Relaxed point defects in MgHfWN4 (P4122)

Each is one defect in a periodic cell, named by the atoms that it adds and removes. Nearby atoms may have rearranged, and its site needn't be the most stable one. Unless it was free, the lattice is the bulk crystal's, which may come from another functional.

Ga in place of one Mg atom (GaHf16Mg15N64W16, charge -1), loosely relaxed in r2SCAN:
112
Lattice="-12.3727 0 0 0 -12.3727 0 -6.1863 -6.1863 8.7599" pbc="T T T"
Hf -9.456 -10.903 0.028
Hf -3.116 -10.929 0.001
N -7.747 -9.343 0.027
N -10.558 -8.995 0.034
N -4.618 -6.233 0.03
N -10.816 -6.132 0.018
Hf -3.092 -4.75 0.001
N -7.759 -3.109 0.02
N -1.569 -3.115 0.016
N -4.605 -0.06 0.031
N -10.704 -0.257 0.066
W -4.584 -7.768 1.087
W -10.762 -1.704 1.146
W -4.594 -1.592 1.092
W -10.717 -7.592 1.169
N -12.284 -10.819 2.12
N -6.105 -7.756 2.148
N -6.121 -1.554 2.148
N -9.201 -13.953 2.248
Mg -13.817 -12.371 2.197
Mg -7.643 -12.368 2.162
N -9.229 -10.804 2.177
N -6.123 -10.814 2.212
N -3.045 -10.805 2.16
Hf -13.76 -9.254 2.175
Hf -7.606 -9.276 2.16
N -3.033 -7.767 2.199
N -12.342 -7.745 2.172
Mg -13.811 -6.18 2.188
Mg -7.611 -6.185 2.19
N -12.32 -4.61 2.232
N -9.252 -4.595 2.162
N -6.126 -4.615 2.227
N -3.061 -4.613 2.164
Hf -13.806 -3.07 2.197
Hf -7.608 -3.077 2.182
N -12.346 -1.574 2.18
N -3.056 -1.573 2.212
N -9.149 -7.713 2.265
W -10.784 -10.779 3.265
W -4.594 -10.795 3.275
W -10.792 -4.588 3.291
W -4.601 -4.596 3.3
N -7.774 -15.378 4.314
N -10.817 -12.299 4.329
N -4.62 -12.322 4.341
N -13.93 -9.247 4.331
N -7.751 -9.242 4.346
N -10.798 -6.128 4.34
N -4.615 -6.147 4.331
N -13.957 -15.424 4.358
N -10.799 -15.414 4.414
N -4.62 -15.436 4.442
Hf -15.493 -13.84 4.421
Mg -12.384 -13.819 4.382
Hf -9.265 -13.788 4.376
Mg -6.183 -13.831 4.388
N -13.938 -12.316 4.411
N -7.746 -12.305 4.414
N -10.803 -9.241 4.398
N -4.609 -9.242 4.394
Mg -12.369 -7.62 4.372
Hf -9.258 -7.628 4.379
Mg -6.18 -7.638 4.363
Hf -3.087 -7.624 4.366
N -7.755 -6.158 4.361
N -13.949 -6.124 4.428
W -7.854 -4.599 5.372
W -13.951 -10.788 5.463
W -7.777 -10.779 5.472
W -13.976 -4.593 5.487
N -6.306 -4.628 6.302
N -15.52 -13.946 6.54
N -9.32 -13.941 6.546
N -12.421 -10.805 6.534
N -6.242 -10.803 6.521
N -15.516 -7.761 6.517
N -12.438 -4.615 6.529
N -15.525 -16.98 6.619
N -9.357 -16.986 6.621
Hf -10.93 -15.468 6.569
N -12.445 -13.942 6.617
N -6.247 -13.927 6.599
Mg -10.931 -12.371 6.572
Mg -4.735 -12.381 6.582
N -15.498 -10.798 6.576
N -9.329 -10.795 6.599
Hf -10.95 -9.274 6.57
Hf -4.736 -9.291 6.554
N -9.296 -7.752 6.561
N -6.239 -7.751 6.592
N -12.424 -7.737 6.611
Mg -10.923 -6.175 6.566
Mg -4.731 -6.178 6.552
Hf -4.823 -15.522 6.69
W -13.98 -13.978 7.674
W -7.765 -13.96 7.661
W -7.746 -7.754 7.661
W -13.976 -7.744 7.659
Ga -6.179 -17.168 8.705
Mg -12.427 -17.121 8.732
N -10.783 -15.503 8.734
N -13.941 -12.434 8.726
N -7.75 -12.426 8.717
Hf -15.444 -10.92 8.74
Mg -6.187 -10.899 8.744
N -16.995 -9.372 8.705
N -10.804 -9.329 8.726
N -13.983 -6.219 8.708
N -7.667 -6.175 8.714
N -7.687 -15.543 8.752
Mg -12.367 -10.927 8.757

Ga in place of one Mg atom (GaHf40Mg39N160W40, charge +1), relaxed in r2SCAN:
280
Lattice="6.1863 12.3727 -8.7599 6.1863 12.3727 8.7599 12.3727 -6.1863 -8.7599" pbc="T T T"
N 18.611 7.743 -15.363
Mg 17.112 6.186 -15.329
N 16.987 3.137 -13.17
N 13.94 6.245 -13.179
N 16.993 9.319 -13.173
Hf 15.467 4.754 -13.139
N 16.999 6.244 -13.109
N 13.946 9.324 -13.112
Mg 18.559 10.928 -13.136
W 16.972 7.771 -12.045
Mg 13.818 0.003 -10.951
N 15.423 4.613 -10.981
N 18.5 7.75 -10.988
N 12.315 7.752 -10.988
Hf 19.991 9.278 -10.951
N 15.423 10.798 -10.981
N 15.423 1.571 -10.92
Hf 13.804 3.093 -10.949
N 12.315 4.62 -10.913
Mg 13.819 6.185 -10.949
N 15.424 7.757 -10.923
Hf 13.805 9.277 -10.948
N 12.312 10.806 -10.911
N 18.501 10.803 -10.913
Mg 20.004 12.371 -10.949
N 21.609 13.946 -10.922
W 10.785 4.597 -9.855
W 16.971 4.597 -9.855
W 10.781 10.78 -9.855
W 16.971 10.781 -9.854
Ga 12.375 -4.724 -8.756
N 10.809 -0.068 -8.801
Mg 12.373 1.445 -8.76
Hf 15.466 1.436 -8.758
N 13.946 3.048 -8.787
N 10.807 6.129 -8.797
N 16.993 6.127 -8.798
Hf 9.281 7.612 -8.757
Mg 12.375 7.629 -8.76
Hf 15.466 7.615 -8.759
Mg 18.559 7.63 -8.76
N 13.946 9.235 -8.788
N 7.759 9.252 -8.784
N 10.792 12.311 -8.793
N 16.993 12.312 -8.797
Mg 12.375 13.816 -8.759
Hf 15.467 13.803 -8.76
Mg 18.558 13.817 -8.759
Hf 21.651 13.799 -8.763
N 20.133 15.42 -8.786
N 13.937 -0.069 -8.718
N 10.801 3.048 -8.732
N 16.986 3.048 -8.731
N 13.94 6.126 -8.722
N 10.8 9.234 -8.734
N 16.987 9.234 -8.729
N 13.938 12.312 -8.722
N 20.125 12.314 -8.722
N 7.692 12.376 -8.732
N 16.986 15.422 -8.731
N 23.174 15.439 -8.735
W 13.955 -1.597 -7.663
W 7.774 4.597 -7.666
W 13.963 4.597 -7.663
W 7.766 10.802 -7.675
W 13.96 10.782 -7.665
W 20.147 10.782 -7.665
W 20.151 16.966 -7.665
N 9.326 -4.611 -6.6
Hf 10.924 -3.09 -6.554
N 12.435 -1.566 -6.608
Mg 10.928 0.004 -6.568
N 9.324 1.571 -6.6
N 15.51 1.572 -6.598
Hf 10.942 3.094 -6.57
N 6.244 4.618 -6.608
N 12.433 4.619 -6.607
Mg 10.929 6.185 -6.569
Mg 17.114 6.186 -6.569
N 9.324 7.76 -6.598
N 15.511 7.756 -6.597
Hf 4.747 9.267 -6.565
Hf 10.943 9.277 -6.571
Hf 17.127 9.278 -6.569
N 6.255 10.802 -6.614
N 9.309 10.805 -6.554
N 12.428 10.806 -6.609
N 18.617 10.803 -6.607
Mg 10.926 12.371 -6.569
Mg 17.113 12.372 -6.571
N 9.312 13.943 -6.594
N 15.508 13.944 -6.598
N 21.697 13.944 -6.6
Hf 10.948 15.47 -6.565
Hf 17.126 15.465 -6.57
N 18.621 16.993 -6.609
Mg 17.114 18.558 -6.57
N 9.333 -1.575 -6.549
N 12.432 1.565 -6.533
N 9.323 4.613 -6.542
N 15.512 4.614 -6.537
N 18.617 7.749 -6.532
N 6.242 7.754 -6.535
N 12.432 7.753 -6.531
N 15.51 10.796 -6.539
N 12.426 13.938 -6.534
N 18.618 13.938 -6.532
N 15.509 16.985 -6.543
N 21.704 16.989 -6.548
W 7.775 1.588 -5.476
W 13.962 1.587 -5.475
W 7.774 7.778 -5.477
W 13.963 7.774 -5.473
W 7.768 13.959 -5.492
W 13.96 13.96 -5.476
W 20.147 13.96 -5.475
W 20.147 20.149 -5.475
Mg 6.186 -1.446 -4.379
Hf 9.278 -1.425 -4.375
N 7.752 0.056 -4.419
N 13.937 0.056 -4.418
N 4.612 3.137 -4.407
N 7.759 3.136 -4.352
N 10.8 3.136 -4.408
N 16.988 3.139 -4.406
Mg 6.188 4.741 -4.381
Mg 12.374 4.741 -4.379
Hf 9.28 4.756 -4.381
Hf 15.465 4.751 -4.379
N 7.752 6.247 -4.419
N 13.942 6.244 -4.415
N 7.757 9.326 -4.353
N 10.798 9.325 -4.411
N 16.99 9.312 -4.396
Mg 6.186 10.924 -4.376
Hf 9.28 10.938 -4.381
Mg 12.372 10.928 -4.382
Hf 15.467 10.943 -4.382
Mg 18.558 10.928 -4.383
N 7.748 12.436 -4.431
N 13.939 12.429 -4.417
N 20.125 12.429 -4.417
N 7.755 15.499 -4.364
N 10.798 15.51 -4.411
N 13.944 15.508 -4.354
N 16.987 15.508 -4.408
N 20.134 15.51 -4.354
Hf 9.28 17.13 -4.378
Mg 12.373 17.115 -4.379
Hf 15.467 17.126 -4.381
Mg 18.559 17.113 -4.38
N 13.94 18.618 -4.417
N 10.808 0.057 -4.343
N 13.948 3.137 -4.349
N 4.619 6.242 -4.341
N 10.807 6.246 -4.341
N 16.997 6.249 -4.33
N 13.947 9.323 -4.35
N 20.124 9.319 -4.347
N 10.803 12.43 -4.347
N 16.994 12.428 -4.343
N 10.805 18.618 -4.342
N 16.994 18.617 -4.343
W 4.599 1.589 -3.286
W 10.785 1.589 -3.284
W 4.598 7.774 -3.284
W 10.786 7.776 -3.285
W 16.977 7.772 -3.269
W 10.781 13.96 -3.288
W 16.971 13.959 -3.285
W 10.785 20.15 -3.283
W 16.971 20.147 -3.285
Mg 7.632 0 -2.189
N 3.046 1.574 -2.16
N 6.126 1.566 -2.226
N 9.235 1.572 -2.162
N 12.316 1.567 -2.226
Hf 7.621 3.094 -2.191
Hf 13.803 3.092 -2.189
N 3.039 4.611 -2.21
N 6.125 4.62 -2.151
N 9.236 4.614 -2.218
N 12.319 4.621 -2.151
N 15.438 4.619 -2.205
Mg 7.633 6.187 -2.191
Mg 13.819 6.186 -2.192
N 18.506 7.743 -2.159
N 6.128 7.752 -2.227
N 9.238 7.76 -2.163
N 12.318 7.753 -2.226
N 15.433 7.757 -2.167
Hf 7.619 9.28 -2.189
Hf 13.799 9.284 -2.195
Hf 20.005 9.281 -2.206
N 6.129 10.807 -2.152
N 9.236 10.802 -2.222
N 12.317 10.807 -2.153
N 15.429 10.797 -2.214
N 18.497 10.807 -2.152
Mg 7.632 12.373 -2.191
Mg 13.819 12.375 -2.191
N 9.234 13.944 -2.164
N 12.311 13.938 -2.23
N 15.422 13.944 -2.162
N 18.502 13.937 -2.226
Hf 13.803 15.465 -2.192
N 9.234 16.984 -2.221
N 12.313 16.992 -2.153
N 15.423 16.985 -2.218
Mg 13.818 18.556 -2.189
N 12.316 20.126 -2.225
N 15.422 20.131 -2.159
Hf 13.813 21.64 -2.194
W 4.596 4.602 -1.095
W 10.786 4.598 -1.095
W 16.981 4.617 -1.084
W 10.784 10.785 -1.096
W 16.977 10.776 -1.097
W 10.783 16.971 -1.096
Hf 3.113 1.439 -0.01
N 1.523 3.006 -0.025
N 7.756 3.049 -0.028
N 4.598 3.052 0.03
N 4.62 6.129 -0.038
N 7.753 6.127 0.036
N 10.81 6.128 -0.037
N 13.955 6.125 0.033
N 17.056 6.191 -0.028
Mg 6.189 7.633 0.001
Hf 9.28 7.617 -0.001
Mg 12.372 7.631 -0.001
Hf 15.448 7.624 0.009
N 7.761 9.236 -0.028
N 10.803 9.238 0.028
N 13.962 9.239 -0.031
N 17.035 9.195 0.025
N 7.753 12.314 0.038
N 10.808 12.314 -0.038
N 13.939 12.315 0.038
Hf 9.28 13.803 -0.001
Mg 12.372 13.819 -0.002
Hf 15.467 13.809 -0.001
N 7.758 15.421 -0.03
N 10.799 15.423 0.028
N 13.946 15.421 -0.029
N 10.807 18.503 -0.039
N 13.938 18.503 0.038
Mg 12.373 20.007 0
W 7.774 4.598 1.094
W 7.775 10.784 1.095
W 13.963 10.789 1.095
N 3.129 4.61 2.215
N 6.241 4.621 2.152
Mg 4.74 6.189 2.191
N 6.246 7.752 2.228
N 9.325 7.759 2.161
N 12.433 7.752 2.226
Hf 4.757 9.28 2.19
Hf 10.939 9.279 2.189
N 6.245 10.807 2.153
N 9.324 10.8 2.221
N 12.434 10.806 2.151
Mg 10.928 12.373 2.189
N 9.321 13.943 2.163
N 12.431 13.938 2.227
Hf 10.942 15.464 2.188
N 9.321 16.984 2.221
Mg 10.929 18.556 2.188
W 7.776 7.774 3.285
W 7.774 13.957 3.285
N 7.747 12.431 4.349
N 7.759 9.325 4.411
N 10.798 9.325 4.353
Mg 6.188 10.925 4.377
Hf 9.279 10.94 4.378
N 10.807 12.432 4.418
Hf 9.282 17.131 4.375
N 9.228 10.803 6.548
N 6.118 10.802 6.615
Mg 7.637 12.373 6.569

Ga in place of one Mg atom (GaHf16Mg15N64W16, charge +1), loosely relaxed in HSE06:
112
Lattice="-12.3727 0 0 0 -12.3727 0 -6.1863 -6.1863 8.7599" pbc="T T T"
N -10.865 -12.375 0.035
Hf -3.108 -10.936 0.007
Ga 0.001 -10.91 0
N -1.528 -9.361 0.02
N -7.781 -9.316 0.026
N -10.806 -6.259 0.048
N -4.615 -6.249 0.042
Hf -9.283 -4.754 0.003
N -7.766 -3.137 0.025
N -1.578 -3.118 0.021
N -4.601 -0.069 0.038
W -10.79 -7.783 1.095
W -4.596 -7.771 1.092
W -10.792 -1.574 1.085
W -4.595 -1.596 1.091
N -12.304 -7.76 2.14
N -6.124 -7.755 2.138
N -12.299 -1.575 2.131
N -6.123 -1.571 2.137
Mg -13.818 -12.372 2.184
Mg -7.634 -12.373 2.186
N -12.313 -10.813 2.161
N -9.253 -10.798 2.161
N -6.126 -10.803 2.226
N -3.058 -10.794 2.158
Hf -13.824 -9.281 2.201
Hf -7.615 -9.273 2.191
N -9.246 -7.767 2.216
N -3.045 -7.767 2.21
Mg -13.817 -6.188 2.186
Mg -7.633 -6.184 2.188
N -12.31 -4.618 2.231
N -9.241 -4.611 2.158
N -6.123 -4.616 2.233
N -3.052 -4.613 2.153
Hf -13.814 -3.107 2.19
Hf -7.621 -3.094 2.187
N -9.251 -1.575 2.207
N -3.049 -1.579 2.213
W -10.787 -10.785 3.266
W -4.602 -10.781 3.281
W -10.783 -4.595 3.283
W -4.596 -4.599 3.277
N -13.953 -15.423 4.346
N -10.807 -12.304 4.318
N -4.617 -12.306 4.329
N -13.948 -9.243 4.345
N -7.766 -9.236 4.344
N -10.803 -6.122 4.332
N -4.621 -6.122 4.334
N -10.8 -15.423 4.406
N -7.766 -15.434 4.354
N -4.618 -15.431 4.405
Mg -12.375 -13.819 4.379
Hf -9.281 -13.804 4.373
Mg -6.187 -13.814 4.371
Hf -3.091 -13.799 4.371
N -13.939 -12.309 4.417
N -7.759 -12.308 4.419
N -10.799 -9.249 4.397
N -4.612 -9.238 4.405
Mg -12.374 -7.63 4.381
Hf -9.28 -7.617 4.377
Mg -6.187 -7.632 4.377
Hf -3.098 -7.612 4.38
N -13.943 -6.12 4.423
N -7.754 -6.115 4.434
W -13.963 -10.785 5.472
W -7.778 -10.782 5.467
W -13.959 -4.594 5.471
W -7.775 -4.597 5.486
Hf -4.739 -15.466 6.549
N -15.515 -13.952 6.543
N -9.314 -13.953 6.536
N -12.438 -10.802 6.517
N -6.252 -10.803 6.519
N -15.511 -7.764 6.54
N -9.308 -7.761 6.546
N -12.435 -4.615 6.524
N -15.506 -16.983 6.592
N -9.311 -16.985 6.59
N -6.247 -16.997 6.587
Hf -10.943 -15.46 6.561
N -12.437 -13.942 6.613
N -6.255 -13.946 6.61
Mg -10.927 -12.371 6.563
Mg -4.743 -12.374 6.567
N -15.508 -10.799 6.596
N -9.32 -10.798 6.592
Hf -10.938 -9.282 6.565
Hf -4.745 -9.294 6.563
N -12.436 -7.759 6.614
N -6.263 -7.764 6.62
Mg -10.928 -6.187 6.564
Mg -4.738 -6.186 6.568
W -13.965 -13.958 7.66
W -7.771 -13.969 7.655
W -13.964 -7.784 7.66
W -7.767 -7.76 7.667
Hf -15.45 -17.119 8.744
N -17.037 -15.549 8.73
N -10.783 -15.501 8.726
N -13.947 -12.435 8.709
N -7.756 -12.446 8.703
Hf -9.279 -10.94 8.749
N -16.986 -9.302 8.731
N -10.798 -9.322 8.728
N -13.96 -6.257 8.714
N -7.694 -6.188 8.719
Mg -12.374 -17.118 8.756
Mg -12.374 -10.927 8.755
Mg -6.187 -10.925 8.755

Ga in place of one Mg atom (GaHf16Mg15N64W16, atomic moments summing to 0.8 μB), loosely relaxed in HSE06:
112
Lattice="-12.3727 0 0 0 -12.3727 0 -6.1863 -6.1863 8.7599" pbc="T T T"
N -10.86 -12.374 0.034
Hf -3.106 -10.933 0.009
N -1.527 -9.362 0.016
N -7.779 -9.316 0.02
N -10.802 -6.257 0.049
N -4.61 -6.247 0.044
Hf -9.28 -4.753 0.004
N -7.765 -3.138 0.02
N -1.577 -3.121 0.016
N -4.597 -0.068 0.039
W -10.788 -7.784 1.097
W -4.594 -7.772 1.092
W -10.79 -1.575 1.085
W -4.594 -1.597 1.094
N -12.307 -7.764 2.139
N -6.126 -7.76 2.136
N -12.301 -1.579 2.129
N -6.126 -1.576 2.136
Mg -13.82 -12.375 2.184
Mg -7.633 -12.376 2.185
N -12.319 -10.818 2.159
N -9.25 -10.8 2.166
N -6.131 -10.809 2.225
N -3.056 -10.797 2.164
Hf -13.825 -9.284 2.201
Hf -7.617 -9.279 2.19
N -9.239 -7.767 2.213
N -3.039 -7.766 2.207
Mg -13.817 -6.191 2.185
Mg -7.633 -6.188 2.187
N -12.314 -4.623 2.23
N -9.239 -4.614 2.164
N -6.129 -4.623 2.232
N -3.051 -4.615 2.16
Hf -13.816 -3.111 2.189
Hf -7.623 -3.099 2.187
N -9.246 -1.575 2.204
N -3.043 -1.578 2.211
W -10.789 -10.786 3.265
W -4.605 -10.783 3.281
W -10.786 -4.598 3.282
W -4.6 -4.601 3.278
N -13.952 -15.416 4.349
N -10.813 -12.309 4.318
N -4.624 -12.312 4.329
N -13.947 -9.236 4.347
N -7.765 -9.229 4.346
N -10.81 -6.126 4.334
N -4.628 -6.127 4.335
N -10.801 -15.422 4.401
N -7.766 -15.427 4.358
N -4.619 -15.429 4.399
Mg -12.377 -13.82 4.379
Hf -9.284 -13.805 4.373
Mg -6.19 -13.815 4.372
Hf -3.095 -13.8 4.372
N -13.943 -12.31 4.418
N -7.763 -12.309 4.42
N -10.801 -9.247 4.39
N -4.614 -9.236 4.399
Mg -12.378 -7.63 4.382
Hf -9.286 -7.619 4.377
Mg -6.19 -7.633 4.376
Hf -3.102 -7.613 4.379
N -13.948 -6.122 4.424
N -7.759 -6.119 4.435
W -13.964 -10.782 5.471
W -7.779 -10.779 5.467
W -13.96 -4.592 5.469
W -7.776 -4.595 5.484
Hf -4.736 -15.465 6.547
N -15.516 -13.951 6.548
N -9.315 -13.951 6.542
N -12.436 -10.797 6.517
N -6.25 -10.799 6.518
N -15.512 -7.763 6.545
N -12.434 -4.611 6.524
N -15.508 -16.982 6.589
N -9.313 -16.985 6.587
N -6.246 -16.993 6.587
Hf -10.941 -15.458 6.56
N -12.431 -13.937 6.614
N -6.25 -13.942 6.611
Mg -10.926 -12.369 6.564
Mg -4.742 -12.373 6.567
N -15.512 -10.8 6.592
N -9.324 -10.798 6.589
Hf -10.935 -9.279 6.563
Hf -4.741 -9.292 6.561
N -12.432 -7.754 6.615
N -9.31 -7.76 6.551
N -6.257 -7.758 6.621
Mg -10.927 -6.185 6.564
Mg -4.737 -6.185 6.568
W -13.963 -13.955 7.66
W -7.768 -13.967 7.656
W -13.962 -7.782 7.661
W -7.765 -7.759 7.668
Hf -15.448 -17.117 8.747
N -17.037 -15.552 8.733
N -10.783 -15.505 8.729
N -13.941 -12.429 8.708
N -7.75 -12.44 8.703
N -16.986 -9.307 8.733
N -10.798 -9.325 8.731
N -13.955 -6.251 8.712
N -7.689 -6.182 8.718
Mg -12.372 -17.116 8.756
Ga -6.185 -17.097 8.759
Mg -12.372 -10.925 8.755
Hf -9.276 -10.938 8.751
Mg -6.186 -10.924 8.756

Ga in place of one Mg atom (GaHf16Mg15N64W16, charge -1), loosely relaxed in HSE06:
112
Lattice="-12.3727 0 0 0 -12.3727 0 -6.1863 -6.1863 8.7599" pbc="T T T"
Hf -9.462 -10.9 0.032
Hf -3.118 -10.926 0.001
N -7.75 -9.34 0.029
N -10.544 -8.977 0.034
N -4.613 -6.235 0.037
N -10.81 -6.129 0.027
Hf -3.094 -4.746 0
N -7.763 -3.099 0.019
N -1.573 -3.105 0.017
N -4.598 -0.066 0.039
N -10.686 -0.275 0.079
W -4.587 -7.765 1.088
W -4.596 -1.592 1.092
W -10.716 -7.585 1.171
W -10.765 -1.714 1.152
N -12.284 -10.815 2.124
N -6.103 -7.761 2.139
N -6.118 -1.559 2.139
Mg -13.82 -12.372 2.199
Mg -7.644 -12.369 2.161
N -9.237 -10.8 2.182
N -6.12 -10.809 2.221
N -3.052 -10.8 2.16
Hf -7.609 -9.277 2.16
Hf -13.763 -9.25 2.178
N -3.04 -7.77 2.198
N -12.338 -7.749 2.164
Mg -13.81 -6.181 2.19
Mg -7.612 -6.183 2.188
N -12.317 -4.604 2.242
N -9.258 -4.588 2.162
N -6.121 -4.609 2.234
N -3.065 -4.608 2.162
Hf -13.809 -3.066 2.201
Hf -7.611 -3.076 2.181
N -12.345 -1.579 2.176
N -3.064 -1.578 2.213
N -9.205 -13.959 2.25
N -9.152 -7.716 2.265
W -10.793 -10.78 3.263
W -4.595 -10.798 3.274
W -10.793 -4.59 3.29
W -4.601 -4.599 3.296
N -7.78 -15.382 4.31
N -10.812 -12.294 4.319
N -4.615 -12.319 4.333
N -13.935 -9.252 4.332
N -7.757 -9.25 4.347
N -10.793 -6.124 4.333
N -4.61 -6.144 4.322
N -13.963 -15.432 4.36
N -10.794 -15.421 4.415
N -4.617 -15.447 4.44
Mg -12.384 -13.822 4.384
Hf -9.266 -13.793 4.375
Mg -6.181 -13.832 4.388
Hf -3.124 -13.847 4.424
N -13.945 -12.314 4.422
N -7.752 -12.303 4.422
N -10.796 -9.248 4.398
N -4.604 -9.247 4.392
Mg -12.369 -7.62 4.367
Hf -9.256 -7.63 4.376
Mg -6.182 -7.639 4.362
Hf -3.088 -7.628 4.365
N -7.762 -6.154 4.365
N -13.956 -6.121 4.437
W -7.861 -4.601 5.367
W -13.948 -10.789 5.461
W -7.776 -10.783 5.475
W -13.976 -4.597 5.489
N -6.313 -4.619 6.278
N -15.513 -13.952 6.542
N -9.311 -13.947 6.546
N -12.424 -10.8 6.525
N -6.246 -10.796 6.513
N -15.511 -7.765 6.515
N -12.443 -4.61 6.522
N -15.52 -16.973 6.623
N -9.354 -16.981 6.624
Hf -10.926 -15.469 6.568
N -12.449 -13.948 6.627
N -6.253 -13.93 6.608
Mg -10.93 -12.373 6.571
Mg -4.732 -12.38 6.584
N -15.491 -10.791 6.576
N -9.324 -10.791 6.599
Hf -10.948 -9.275 6.571
Hf -4.732 -9.291 6.55
N -9.285 -7.757 6.563
N -6.244 -7.754 6.601
N -12.426 -7.742 6.615
Mg -10.921 -6.175 6.566
Mg -4.731 -6.175 6.552
Hf -4.823 -15.52 6.69
W -13.979 -13.978 7.677
W -7.763 -13.961 7.664
W -13.971 -7.74 7.655
W -7.742 -7.749 7.666
Ga -6.173 -17.168 8.703
Mg -12.426 -17.122 8.732
N -10.78 -15.496 8.734
N -13.945 -12.437 8.718
N -7.756 -12.43 8.708
Hf -15.442 -10.917 8.74
Mg -6.188 -10.897 8.746
N -16.99 -9.371 8.701
N -10.799 -9.323 8.725
N -13.989 -6.224 8.698
N -7.663 -6.169 8.707
N -7.69 -15.542 8.754
Mg -12.368 -10.925 8.757
